Relaxed structures from a DFT study of interstitial H near the interface of amorphous HfO2 on monolayer WSe2

They can include metastable forms and reference structures, such as a clean host or a free molecule. Learned potentials proposed many of the starting structures, and made any amorphous part.

A periodic cell (H17Hf100O208Se64W32, charge +1), relaxed in HSE06+D3(BJ):
421
Lattice="13.1978 11.4296 0 -13.1978 11.4296 0 0 0 20.1295" pbc="T T T"
Se -4.55 6.413 1.537
Se 6.976 14.955 1.538
Se -2.873 3.522 1.554
Se 0.39 3.526 1.596
Se 3.652 3.504 1.622
Se -1.236 6.387 1.577
Se 2.019 6.397 1.614
Se 5.284 6.389 1.583
Se 0.392 9.249 1.606
Se -9.555 9.293 1.618
Se -6.192 9.278 1.57
Se -2.884 9.262 1.574
Se 3.642 9.284 1.629
Se 6.996 9.274 1.581
Se 10.309 9.262 1.584
Se -11.18 12.097 1.631
Se -7.883 12.127 1.613
Se -4.538 12.106 1.557
Se -1.243 12.105 1.597
Se 2.017 12.094 1.632
Se 5.311 12.128 1.613
Se 8.66 12.103 1.554
Se 11.957 12.108 1.601
Se 3.647 14.932 1.616
Se -6.223 14.956 1.555
Se -2.874 14.953 1.567
Se 0.387 14.955 1.597
Se -4.554 17.847 1.553
Se -1.247 17.82 1.577
Se 2.017 17.83 1.61
Se 5.284 17.822 1.568
Se 0.388 20.684 1.604
W -1.263 2.581 3.247
W -6.21 5.443 3.169
W -2.903 5.436 3.194
W 3.657 5.423 3.246
W -7.872 8.324 3.197
W -4.549 8.311 3.204
W -1.262 8.287 3.238
W 5.322 8.321 3.212
W 8.645 8.313 3.215
W -6.191 11.176 3.221
W -2.905 11.16 3.235
W 7.005 11.179 3.221
W 10.293 11.163 3.236
W -7.861 14.034 3.249
W -4.546 14.015 3.198
W -1.264 14.007 3.25
W 5.337 14.039 3.24
W 8.651 14.018 3.187
W -6.21 16.875 3.186
W -2.905 16.868 3.207
W 0.368 16.866 3.247
W 3.656 16.855 3.235
W -1.262 19.718 3.242
W 2.015 2.568 3.278
W 0.37 5.431 3.251
W 2.028 8.3 3.273
W -12.818 11.146 3.28
W 0.378 11.144 3.278
W -9.521 11.164 3.283
W 3.675 11.163 3.285
W 2.014 13.997 3.277
W 2.03 19.733 3.265
Se -4.566 6.387 4.822
Se 5.338 6.4 4.824
Se -6.17 14.989 4.841
Se 7.029 14.993 4.83
Se -4.566 17.822 4.84
Se 5.341 17.833 4.806
Se -2.93 3.55 4.864
Se 0.362 3.54 4.916
Se 3.67 3.529 4.907
Se -1.289 6.382 4.892
Se 2.01 6.38 4.898
Se -9.494 9.241 4.909
Se -2.917 9.248 4.884
Se 0.368 9.232 4.921
Se 3.698 9.243 4.918
Se -6.207 9.255 4.853
Se 6.988 9.263 4.862
Se 10.283 9.253 4.889
Se -11.172 12.098 4.94
Se -7.822 12.134 4.906
Se -4.551 12.128 4.877
Se -1.277 12.107 4.912
Se 2.023 12.097 4.939
Se 5.374 12.142 4.903
Se 8.647 12.136 4.872
Se 11.921 12.113 4.913
Se -2.925 14.975 4.875
Se 0.36 14.976 4.912
Se 3.67 14.964 4.899
Se -1.285 17.816 4.895
Se 2.014 17.814 4.891
Se 0.374 20.662 4.92
H -7.357 6.659 7.01
H 2.869 5.768 7.124
H 5.826 6.69 7.053
H 2.858 17.197 7.147
H -4.703 7.067 7.245
O 5.479 14.852 7.246
O -7.701 14.851 7.273
H -4.692 18.511 7.323
H 0.422 0.381 7.505
H 0.371 11.792 7.511
O 3.555 6.113 7.705
O 0.142 10.873 7.707
O 1.015 13.566 7.702
O 3.559 17.553 7.703
O 0.196 22.309 7.659
O 0.989 2.078 7.761
O -2.215 2.519 7.786
O -7.042 6.309 7.853
O 6.149 6.336 7.89
O -4.781 7.732 7.939
O -2.062 13.72 7.944
O 8.422 7.746 8.015
Hf -7.189 13.148 8.108
Hf 5.981 13.146 8.078
O -10.343 9.394 8.21
O 2.813 9.386 8.218
O -9.125 12.394 8.302
O 4.041 12.385 8.265
O -0.078 16.624 8.299
O 7.977 12.768 8.438
Hf -0.422 14.747 8.443
O -0.086 5.01 8.508
O -5.182 12.761 8.492
O 1.067 19.155 8.535
Hf -0.488 3.127 8.598
O 1.059 7.662 8.556
Hf 5.028 4.71 8.715
Hf 5.022 16.138 8.686
O -1.253 8.609 8.876
O -7.131 11.116 8.925
O 6.039 11.136 8.935
O -1.235 20.097 8.936
O -2.497 6.361 9.022
Hf 2.426 13.338 9.039
O -2.484 17.85 9.047
O 3.212 3.797 9.135
Hf 3.006 7.516 9.124
Hf 0.634 9.636 9.088
Hf -10.765 13.326 9.086
O 3.199 15.232 9.083
Hf 3.005 18.957 9.136
Hf 0.705 21.125 9.077
Hf -3.18 8.216 9.265
Hf -9.084 10.481 9.293
Hf 4.08 10.486 9.287
Hf 9.941 13.446 9.308
Hf -3.168 19.705 9.337
Hf -6.337 7.456 9.447
O -8.192 8.485 9.36
O 5.002 8.531 9.355
Hf 6.846 7.487 9.492
Hf -3.212 13.404 9.455
Hf -0.423 18.169 9.538
Hf -0.451 6.666 9.553
O -4.342 15.122 9.648
O 8.776 15.156 9.598
O 9.872 11.216 9.688
O -7.338 14.338 9.707
O 5.828 14.326 9.684
O -5.067 9.162 9.837
O -3.278 11.18 9.788
O -11.063 11.399 9.812
O 2.096 11.446 9.813
O 8.132 9.193 9.889
Hf -5.359 11.188 9.877
Hf 7.809 11.224 9.882
O -1.368 1.314 10.141
O 0.841 14.427 10.111
O 6.462 16.917 10.149
O 0.879 2.927 10.213
O 4.103 6.032 10.211
O -1.734 15.134 10.169
O -6.681 16.919 10.167
O 4.033 17.38 10.241
O -1.905 3.589 10.31
Hf -3.263 5.147 10.591
O 1.676 6.256 10.618
O -4.433 6.969 10.629
O 2.206 9.102 10.64
Hf -3.236 16.633 10.591
O 1.628 17.685 10.558
O 2.253 20.461 10.639
O -4.364 18.453 10.733
O -0.226 10.628 10.875
O -0.116 21.992 10.908
Hf 2.399 4.358 11.002
O -1.862 12.866 10.982
Hf -5.865 14.737 11.031
Hf 7.31 14.727 11.016
Hf 2.462 15.83 10.955
O -4.869 12.832 11.112
O 8.359 12.86 11.077
O -9.987 13.559 11.118
O 3.164 13.631 11.106
O -0.094 8.014 11.184
O -2.726 8.902 11.193
O -0.081 19.424 11.236
O 4.316 10.786 11.335
Hf 11.201 11.134 11.259
O -2.691 20.416 11.252
O -1.595 6.005 11.37
O -8.884 10.754 11.353
O -1.609 17.456 11.431
Hf -2.117 10.928 11.509
O -6.781 7.811 11.564
O 6.4 7.839 11.588
O -6.12 10.47 11.685
O 7.065 10.49 11.7
Hf -0.472 14.259 11.693
Hf -0.52 2.639 11.768
Hf -11.492 10.949 11.846
Hf 1.609 10.986 11.798
Hf 5.247 6.061 11.896
Hf 5.244 17.484 11.897
Hf -4.747 8.636 12.05
O -4.338 4.316 12.113
Hf 1.704 7.752 12.119
Hf 8.465 8.77 12.1
O -4.308 15.778 12.112
Hf 1.725 19.151 12.144
O 6.273 13.328 12.303
O -6.915 13.362 12.349
O 0.92 4.193 12.383
O 3.8 4.665 12.389
O 3.806 7.818 12.449
Hf -8.816 12.71 12.433
Hf 4.359 12.725 12.391
O 0.913 15.713 12.355
O 3.776 16.108 12.415
O 3.849 19.214 12.434
O -6.811 15.891 12.503
O 6.354 15.866 12.498
Hf -7.887 9.345 12.595
Hf 5.276 9.375 12.598
O 11.226 12.708 12.582
O 0.747 1.209 12.658
Hf -1.491 7.557 12.673
O 0.602 12.692 12.659
Hf -1.489 19.055 12.691
O -3.835 10.594 12.905
O 9.345 10.628 12.928
Hf -5.59 11.936 13.108
Hf 7.621 11.936 13.145
O 1.286 9.514 13.162
O 1.4 20.879 13.184
O -1.369 3.676 13.319
O -3.478 7.754 13.332
O -10.251 11.589 13.346
O 2.851 11.656 13.261
O -1.428 14.989 13.304
O -1.812 12.066 13.449
H -0.838 12.189 13.381
O 0.473 7.006 13.548
O -7.589 11.277 13.617
O 5.545 11.293 13.616
O 0.446 18.458 13.601
O -3.451 19.481 13.567
O -6.02 8.878 13.684
O 7.136 8.938 13.716
O -1.347 9.402 13.704
O 8.591 13.64 13.788
O -4.571 13.653 13.755
O -1.215 20.858 13.769
Hf -5.328 15.634 13.918
Hf 7.843 15.605 13.935
O -9.519 13.891 13.992
O 3.679 13.891 13.995
Hf 0.075 5.003 14.145
O 5.228 6.298 14.058
Hf 0.02 16.465 14.14
O 5.239 17.717 14.073
Hf -2.627 2.372 14.193
O -1.704 6.141 14.203
O -5.255 6.155 14.157
O -5.216 17.619 14.166
O -1.781 17.564 14.166
Hf 4.283 4.338 14.433
Hf -2.679 13.869 14.422
Hf 4.274 15.783 14.443
Hf -11.336 12.938 14.466
Hf 1.86 12.994 14.474
O 2.693 5.568 14.602
O -8.34 8.978 14.618
O 4.783 9.004 14.623
O 2.694 17.029 14.621
Hf 10.301 9.948 14.796
Hf -2.942 10.249 14.842
O 0.641 14.543 14.841
O 0.683 3.094 14.861
O -3.597 4.225 15.117
Hf -3.441 6.497 15.117
Hf -6.536 7.521 15.1
Hf 6.607 7.545 15.085
Hf 0.293 9.441 15.065
O -5.484 11.329 15.103
O 7.617 11.456 15.139
O 10.546 11.984 15.089
O -6.946 15.26 15.052
O 6.222 15.256 15.072
Hf 3.472 7.285 15.24
O -3.572 15.657 15.166
Hf -3.461 17.902 15.22
Hf 0.396 20.761 15.152
Hf 3.544 18.716 15.276
O 1.245 11.271 15.444
O -11.981 11.238 15.46
Hf -7.553 10.719 15.567
Hf 5.579 10.77 15.572
O -3.176 12.226 15.574
O 1.999 8.566 15.745
O -3.07 8.449 15.817
O 2.232 20.116 15.8
O -1.248 10.524 15.959
O -2.942 19.704 16.024
O -1.708 2.606 16.08
O -0.07 16.58 16.139
O 0 5.175 16.176
O -1.707 14.038 16.227
O -1.227 21.591 16.192
O -7.965 7.1 16.428
O 5.159 7.114 16.399
O 2.294 2.071 16.484
O 4.238 3.977 16.532
O -5.196 6.869 16.454
O 7.932 6.98 16.46
O 2.245 13.543 16.488
O 4.214 15.41 16.544
O -6.51 9.359 16.617
O 6.589 9.407 16.642
O -7.085 12.559 16.645
O 6.025 12.58 16.71
O 0.001 19.284 16.675
O -0.392 8.098 16.804
O -9.15 11.088 16.815
O 3.976 11.113 16.828
Hf 0.236 3.205 16.92
O 9.544 10.634 16.931
O -5.052 14.291 16.908
O 8.095 14.297 16.895
Hf 0.232 14.658 16.931
O -2.936 5.826 17.027
Hf 11.413 11.998 17.03
Hf -4.894 12.226 16.954
Hf 8.214 12.208 17.01
O 2.923 6.598 17.065
Hf -6.998 14.806 17.054
Hf 6.17 14.833 17.085
O 3.003 18.013 17.097
Hf -3.123 3.712 17.21
O -3.159 17.243 17.181
O -3.557 10.603 17.258
Hf -1.833 12.02 17.325
Hf -11.247 11.575 17.412
Hf 1.914 11.61 17.422
Hf -3.102 15.162 17.433
O 0.069 1.172 17.58
O 0.074 12.639 17.678
Hf 1.643 8.014 17.81
Hf -2.415 8.861 17.753
Hf 1.776 19.458 17.849
Hf -0.86 6.082 17.887
O 9.937 13.07 17.886
Hf -0.726 17.649 17.862
Hf -2.627 20.434 17.889
O -6.752 16.583 17.983
O 6.459 16.572 18.047
Hf 3.215 3.097 18.084
Hf 3.196 14.584 18.109
O -1.315 4.076 18.158
Hf 4.685 6.468 18.21
O -3.241 13.154 18.167
O -1.283 15.625 18.201
Hf -5.028 6.442 18.334
O 1.363 9.96 18.288
Hf -5.088 17.844 18.314
Hf 4.768 17.909 18.254
O 1.407 21.381 18.307
O 1.42 3.735 18.391
Hf -8.096 11.923 18.429
O 1.409 15.241 18.383
Hf 5.029 11.963 18.461
O -4.328 8.366 18.605
Hf -6.101 9.437 18.573
Hf 6.927 9.411 18.609
O -5.885 11.474 18.571
O 7.278 11.456 18.605
O -7.961 14.004 18.642
O 8.77 8.416 18.684
O -1.403 10.441 18.697
O 5.2 14.031 18.685
O 0.759 6.639 18.848
H -0.449 10.292 18.842
O 11.493 10.666 18.761
O -10.066 12.551 18.791
O 3.08 12.596 18.8
O -1.843 18.956 18.825
O -4.166 4.591 18.899
O -1.964 7.371 18.905
O -6.712 7.49 18.936
O 6.385 7.468 18.929
O 3.546 8.069 18.924
O 0.838 18.092 18.906
O -4.271 16.007 19.03
O 3.672 19.517 18.966
O 3.616 4.956 19.142
H -0.806 21.975 19.092
H -9.014 8.92 19.169
H 4.015 8.899 19.179
O -7.928 10.086 19.177
O 5.158 10.116 19.207
O 3.634 16.415 19.17
H 2.695 5.251 19.258
H 2.725 16.748 19.275
H 8.527 15.442 19.478
H -4.8 15.439 19.599

A periodic cell (H17Hf100O208Se64W32, charge -1), relaxed in HSE06+D3(BJ):
421
Lattice="13.1978 11.4296 0 -13.1978 11.4296 0 0 0 20.1295" pbc="T T T"
Se 6.972 14.977 1.549
Se -4.557 17.853 1.545
Se -2.88 3.54 1.556
Se 0.388 3.541 1.591
Se 3.655 3.52 1.623
Se -4.561 6.43 1.556
Se -1.246 6.407 1.579
Se 2.02 6.412 1.606
Se 5.28 6.397 1.577
Se -9.553 9.305 1.638
Se -6.203 9.297 1.599
Se -2.889 9.281 1.589
Se 0.385 9.27 1.604
Se 3.638 9.301 1.615
Se 6.995 9.288 1.571
Se 10.309 9.275 1.578
Se -11.176 12.109 1.633
Se -7.883 12.146 1.634
Se -4.544 12.119 1.569
Se -1.247 12.123 1.601
Se 2.012 12.115 1.63
Se 8.657 12.125 1.552
Se 11.957 12.124 1.595
Se 5.31 12.151 1.613
Se -6.229 14.966 1.561
Se -2.876 14.967 1.565
Se 0.388 14.974 1.601
Se 3.649 14.958 1.625
Se -1.242 17.834 1.579
Se 2.025 17.847 1.623
Se 5.284 17.843 1.592
Se 0.393 20.696 1.607
W -1.266 2.597 3.244
W 3.651 5.441 3.245
W -6.214 5.459 3.189
W -2.907 5.451 3.2
W 0.37 5.45 3.242
W -7.874 8.341 3.226
W -4.552 8.329 3.221
W -1.262 8.306 3.245
W 5.32 8.335 3.196
W 8.642 8.325 3.205
W -6.193 11.195 3.243
W -2.904 11.179 3.245
W 7.003 11.193 3.215
W 10.291 11.179 3.23
W -4.547 14.034 3.203
W 8.647 14.035 3.193
W 5.335 14.056 3.248
W -6.212 16.89 3.183
W -2.907 16.883 3.203
W -1.263 19.735 3.24
W 2.013 2.585 3.274
W 2.025 8.316 3.262
W -12.82 11.162 3.28
W -9.524 11.182 3.297
W 0.377 11.162 3.279
W 3.672 11.179 3.276
W -1.264 14.025 3.254
W 2.015 14.015 3.28
W -7.864 14.054 3.261
W 0.372 16.882 3.254
W 3.656 16.872 3.255
W 2.027 19.747 3.28
Se -4.563 6.402 4.837
Se 5.335 6.421 4.816
Se -6.17 15.011 4.848
Se 7.025 15.003 4.847
Se -4.567 17.838 4.834
Se 5.338 17.847 4.833
Se -2.929 3.564 4.869
Se 0.361 3.559 4.909
Se 3.66 3.551 4.909
Se -1.285 6.396 4.891
Se 2.004 6.403 4.892
Se 0.375 9.249 4.923
Se -9.503 9.261 4.929
Se -6.205 9.275 4.879
Se -2.913 9.266 4.896
Se 3.7 9.257 4.895
Se 6.984 9.274 4.851
Se 10.277 9.268 4.882
Se -11.18 12.119 4.944
Se -1.273 12.127 4.92
Se 2.025 12.111 4.941
Se 5.37 12.148 4.9
Se 8.644 12.146 4.87
Se 11.917 12.129 4.909
Se -7.828 12.156 4.922
Se -4.546 12.151 4.888
Se -2.926 14.998 4.875
Se 0.364 14.988 4.918
Se 3.668 14.975 4.911
Se -1.288 17.832 4.895
Se 2.01 17.83 4.91
Se 0.365 20.68 4.925
H -7.313 6.514 7.025
H 5.88 6.648 7
H 2.778 5.453 7.263
O 5.442 14.848 7.28
O -7.728 14.875 7.254
H 2.808 17.07 7.278
H -4.699 18.538 7.309
H -4.795 6.94 7.36
O 3.544 5.961 7.546
H -12.818 11.732 7.527
H 0.335 11.681 7.638
O 0.933 2.015 7.742
O 3.547 17.487 7.729
O 0.149 22.233 7.686
O -2.263 2.461 7.78
O 0.103 10.759 7.805
O 0.951 13.518 7.774
O -2.208 13.914 7.8
O -7.005 6.196 7.883
O 6.105 6.336 7.885
O 3.17 9.365 7.885
O -4.867 7.658 7.997
O 8.39 7.785 7.986
Hf 5.949 13.126 8.085
Hf -7.229 13.167 8.092
O -10.407 9.399 8.217
O -9.178 12.391 8.244
O -0.16 4.944 8.328
O 3.993 12.401 8.265
O 1.08 7.647 8.45
O 7.958 12.724 8.413
O -5.227 12.777 8.433
O -0.116 16.513 8.426
Hf -0.543 3.068 8.579
Hf -0.51 14.639 8.572
O 1.056 19.068 8.598
Hf 4.967 4.713 8.701
Hf 3.094 7.605 8.792
O -1.311 8.505 8.832
Hf 5.026 16.094 8.774
O -2.575 6.273 8.948
O -1.264 20.057 8.929
O -7.167 11.195 8.953
O 5.986 11.162 8.986
O -2.563 17.848 8.989
O 3.163 3.766 9.1
Hf -10.811 13.293 9.063
Hf 2.393 13.327 9.094
Hf 3.052 18.967 9.115
Hf 0.699 21.054 9.103
O -8.132 8.654 9.186
Hf 0.474 9.517 9.236
O 3.184 15.278 9.218
Hf -3.242 8.133 9.292
Hf -9.109 10.51 9.279
Hf 4.038 10.476 9.268
Hf 9.893 13.395 9.316
Hf -3.299 13.455 9.313
Hf -3.214 19.716 9.334
Hf -0.443 6.564 9.438
O 5.086 8.533 9.358
Hf -6.484 7.454 9.473
Hf 6.826 7.499 9.486
Hf -0.528 18.137 9.518
O 8.778 15.113 9.602
O -4.466 15.167 9.589
O -3.346 11.235 9.702
O 9.849 11.163 9.685
O -7.396 14.34 9.693
O 5.816 14.262 9.706
O -5.108 9.152 9.819
O -11.094 11.383 9.823
O 2.093 11.407 9.845
O 8.104 9.199 9.892
Hf -5.385 11.192 9.867
Hf 7.778 11.218 9.894
O -1.41 1.283 10.146
O 4.509 17.819 10.081
O 0.837 2.897 10.188
O 3.937 6.097 10.16
O 0.795 14.387 10.2
O -1.909 15.133 10.237
O -6.803 16.939 10.163
O -1.887 3.589 10.319
O 2.375 8.913 10.302
O -1.545 12.809 10.335
O 6.581 16.739 10.254
Hf -3.269 5.125 10.555
O 1.381 6.027 10.572
Hf -3.322 16.629 10.558
O 1.992 17.649 10.611
O -4.353 6.989 10.734
O -4.415 18.467 10.711
O 2.285 20.439 10.659
O -0.222 10.623 10.938
O -0.14 21.931 10.922
Hf 2.331 4.304 10.973
O -0.02 8.095 11.001
Hf -5.922 14.733 11.021
Hf 7.287 14.753 11.039
O 8.374 12.848 11.051
O -4.831 12.866 11.08
O -10 13.529 11.088
O 3.195 13.577 11.113
Hf 2.308 15.688 11.092
O -2.709 8.995 11.151
O -0.008 19.302 11.197
O -1.586 6.081 11.257
O -8.856 10.74 11.34
Hf 11.178 11.104 11.268
O -2.7 20.393 11.252
O 4.311 10.759 11.354
Hf -2.118 11.124 11.377
O -1.701 17.52 11.372
O -6.753 7.842 11.563
O 6.401 7.829 11.609
O -6.07 10.476 11.698
O 7.055 10.48 11.715
Hf -0.531 2.612 11.783
Hf 5.154 6.089 11.846
Hf -0.649 14.129 11.78
Hf 1.806 7.648 11.864
Hf -11.507 10.913 11.855
Hf 1.54 11.167 11.899
Hf 5.318 17.497 11.926
O -4.36 4.336 12.106
Hf -4.683 8.702 12.052
Hf 8.421 8.757 12.113
O -4.39 15.795 12.084
Hf 1.791 19.088 12.15
O -6.919 13.32 12.29
O 6.296 13.306 12.298
O 3.809 16.178 12.315
O 0.938 4.053 12.433
O 3.708 4.718 12.368
O 3.841 7.786 12.383
Hf -8.823 12.693 12.405
Hf 4.395 12.678 12.39
O 0.769 15.811 12.359
O 0.896 13.045 12.527
O -6.903 15.879 12.489
O 3.893 19.236 12.508
Hf -1.399 7.603 12.565
Hf -7.853 9.351 12.624
Hf 5.246 9.369 12.591
O 11.232 12.673 12.597
O 6.309 15.82 12.624
O 0.732 1.163 12.668
Hf -1.49 19.071 12.665
O -1.898 12.682 12.798
O 1.58 9.391 12.932
O 9.339 10.617 12.922
O -3.774 10.661 12.9
Hf -5.554 11.95 13.114
Hf 7.631 11.916 13.163
O 1.412 20.845 13.177
O -1.357 3.659 13.333
O 0.548 6.92 13.29
O -10.247 11.575 13.334
O 2.894 11.67 13.334
O -1.511 15.174 13.31
O -3.37 7.952 13.427
H 0.312 11.24 13.46
O -1.25 9.438 13.572
O -7.582 11.281 13.607
O 5.554 11.29 13.629
O 0.441 18.474 13.611
O -3.485 19.506 13.578
O -5.956 8.883 13.702
O 7.085 8.944 13.738
O -1.212 20.862 13.728
O 8.602 13.622 13.759
O -4.649 13.698 13.759
Hf -5.391 15.663 13.896
O 5.136 6.288 14.047
O -9.53 13.899 13.955
O 3.732 13.947 13.959
Hf 7.911 15.603 13.956
O -1.622 6.171 14.095
Hf -0.093 16.485 14.122
O -5.295 17.651 14.139
O 5.383 17.774 14.079
Hf -2.613 2.342 14.203
Hf 0.148 5.008 14.153
O -5.13 6.167 14.221
O -1.831 17.651 14.163
Hf -2.695 13.853 14.281
Hf 4.229 4.366 14.409
Hf 4.437 15.795 14.393
Hf -11.336 12.929 14.455
Hf 1.905 13.095 14.457
O 2.578 5.553 14.616
O -8.28 9.002 14.646
O 4.687 9.014 14.616
O 2.881 17.037 14.597
Hf 0.494 9.806 14.667
Hf 10.316 9.916 14.797
Hf -2.846 10.045 14.779
O 0.609 14.582 14.831
O 0.687 3.087 14.89
O -7.003 15.27 15.029
O -3.555 4.134 15.082
Hf -3.3 6.464 15.115
Hf 6.496 7.546 15.07
O -5.529 11.377 15.1
O 10.488 11.955 15.115
O 6.335 15.281 15.143
O -3.622 15.702 15.126
Hf 0.431 20.712 15.117
Hf 3.3 7.315 15.239
Hf -6.392 7.547 15.168
O 7.607 11.434 15.154
Hf -3.541 17.911 15.2
O -3.036 12.11 15.31
Hf 3.665 18.724 15.266
O -11.949 11.21 15.449
O 1.455 11.386 15.514
Hf -7.55 10.748 15.563
Hf 5.546 10.781 15.585
O 1.742 8.537 15.712
O -1.104 10.5 15.801
O 2.284 20.09 15.768
O -2.914 8.349 15.903
O -2.931 19.671 16.04
O -1.688 2.535 16.089
O -1.729 14.044 16.133
O -0.081 16.612 16.132
O -1.193 21.573 16.13
O -0.039 5.167 16.239
O 7.842 7.033 16.437
O -7.845 7.095 16.445
O 5.016 7.132 16.373
O 2.306 2.053 16.476
O 4.196 4 16.515
O 2.256 13.629 16.499
O 4.299 15.433 16.532
O -5.024 6.943 16.57
O -6.496 9.387 16.628
O -7.125 12.594 16.638
O 6.512 9.401 16.652
O 6.037 12.564 16.733
O 0.074 19.275 16.687
O -9.144 11.081 16.828
Hf 0.215 3.187 16.936
O -2.74 5.625 16.852
O 9.547 10.568 16.94
O 3.975 11.131 16.877
Hf -4.864 12.198 16.905
O 8.129 14.243 16.947
O -5.074 14.267 16.851
Hf 0.218 14.676 16.902
Hf 11.43 11.93 17.031
Hf 8.224 12.157 17.021
Hf -7.024 14.789 17.01
O 2.773 6.65 17.064
O -3.468 10.556 17.052
Hf -1.79 11.989 17.117
Hf 6.226 14.872 17.149
O 3.115 18.026 17.093
Hf -3.109 3.628 17.216
O -3.331 17.225 17.166
O -0.62 7.964 17.314
Hf -3.133 15.16 17.335
Hf -11.247 11.564 17.403
Hf 1.928 11.646 17.475
O 0.081 1.126 17.585
O 0.069 12.657 17.625
Hf -2.462 8.834 17.847
Hf 1.868 19.46 17.818
Hf 1.445 8.002 17.851
O 9.959 12.978 17.909
O -6.811 16.581 17.931
Hf -0.621 17.648 17.876
Hf -2.704 20.361 17.919
Hf -0.959 5.989 18.028
O -3.234 13.08 17.998
Hf 3.196 3.104 18.07
Hf 3.205 14.641 18.074
O -1.325 15.642 18.142
O 6.552 16.579 18.109
O -1.325 3.945 18.23
Hf 4.589 6.49 18.185
O 1.34 9.977 18.308
O 1.404 15.31 18.343
Hf -5.155 17.788 18.265
Hf 4.884 17.894 18.265
O 1.475 21.364 18.326
O 1.399 3.693 18.416
Hf -8.115 11.967 18.419
Hf -4.788 6.583 18.473
O -5.859 11.492 18.509
Hf 5.04 11.987 18.479
Hf 6.859 9.377 18.615
Hf -6.183 9.464 18.6
O -1.407 10.463 18.619
O 7.284 11.413 18.619
O -7.981 14.033 18.64
O 8.712 8.361 18.716
H -0.446 10.325 18.741
O 11.525 10.558 18.74
O 5.212 14.053 18.703
O -2.584 7.021 18.842
O -4.354 8.636 18.761
O -10.073 12.561 18.788
O 3.093 12.663 18.82
O -1.841 18.881 18.793
O -4.108 4.599 18.883
O 6.296 7.446 18.913
O 3.448 8.056 18.939
O 0.932 18.115 18.918
O 0.696 6.569 18.985
O -6.62 7.495 18.992
O -4.323 15.94 18.991
O 3.755 19.508 18.971
H -0.764 21.828 19.024
O 3.549 4.974 19.127
H 2.622 5.255 19.242
H -8.997 8.923 19.226
H 3.905 8.885 19.196
O 5.13 10.132 19.237
O 3.67 16.447 19.172
O -7.95 10.176 19.264
H 2.772 16.815 19.253
H 8.454 15.484 19.354
H -4.842 15.357 19.552
